Relaxed crystal structures

VNiSb (F-43m), relaxed in r2SCAN:
{"group": "F-43m", "cell": {"a": 5.867}, "sites": [["V", "4a", 0, 0, 0], ["Ni", "4c", 0.25, 0.25, 0.25], ["Sb", "4b", 0.5, 0.5, 0.5]]}

NiZnAs (F-43m), relaxed in r2SCAN:
{"group": "F-43m", "cell": {"a": 5.614}, "sites": [["Zn", "4a", 0, 0, 0], ["Ni", "4c", 0.25, 0.25, 0.25], ["As", "4b", 0.5, 0.5, 0.5]]}

NiGaGe (F-43m), relaxed in r2SCAN:
{"group": "F-43m", "cell": {"a": 5.624}, "sites": [["Ga", "4a", 0, 0, 0], ["Ni", "4c", 0.25, 0.25, 0.25], ["Ge", "4b", 0.5, 0.5, 0.5]]}

NiZnSi (F-43m), relaxed in r2SCAN:
{"group": "F-43m", "cell": {"a": 5.478}, "sites": [["Zn", "4a", 0, 0, 0], ["Ni", "4c", 0.25, 0.25, 0.25], ["Si", "4b", 0.5, 0.5, 0.5]]}

NiZnGe (F-43m), relaxed in r2SCAN:
{"group": "F-43m", "cell": {"a": 5.592}, "sites": [["Zn", "4a", 0, 0, 0], ["Ni", "4c", 0.25, 0.25, 0.25], ["Ge", "4b", 0.5, 0.5, 0.5]]}

NiZnGe (Pnma), relaxed in r2SCAN:
{"group": "Pnma", "cell": {"a": 7.773, "b": 3.862, "c": 5.694}, "sites": [["Zn", "4c", -0.1077, 0.25, 0.1956], ["Ni", "4c", 0.1136, 0.25, 0.5093], ["Ge", "4c", 0.8559, 0.25, 0.7396]]}

NiZnGe (P4/mbm), relaxed in r2SCAN:
{"group": "P4/mbm", "cell": {"a": 5.813, "c": 5.038}, "sites": [["Ni", "4e", 0, 0, 0.2625], ["Zn", "4g", 0.2585, 0.7585, 0], ["Ge", "4h", 0.3484, 0.8484, 0.5]]}

NiZnGe (Cmce), relaxed in r2SCAN:
{"group": "Cmce", "cell": {"a": 11.13, "b": 5.566, "c": 5.583}, "sites": [["Ni", "8d", 0.1101, 0, 0], ["Zn", "8e", 0.25, 0.2529, 0.25], ["Ge", "8f", 0, 0.3394, 0.161]]}

NiGaGe (Cmce), no spin, relaxed in r2SCAN:
{"group": "Cmce", "cell": {"a": 10.859, "b": 5.644, "c": 5.636}, "sites": [["Ni", "8d", 0.1134, 0, 0], ["Ga", "8e", 0.25, 0.2529, 0.25], ["Ge", "8f", 0, 0.3428, 0.1569]]}
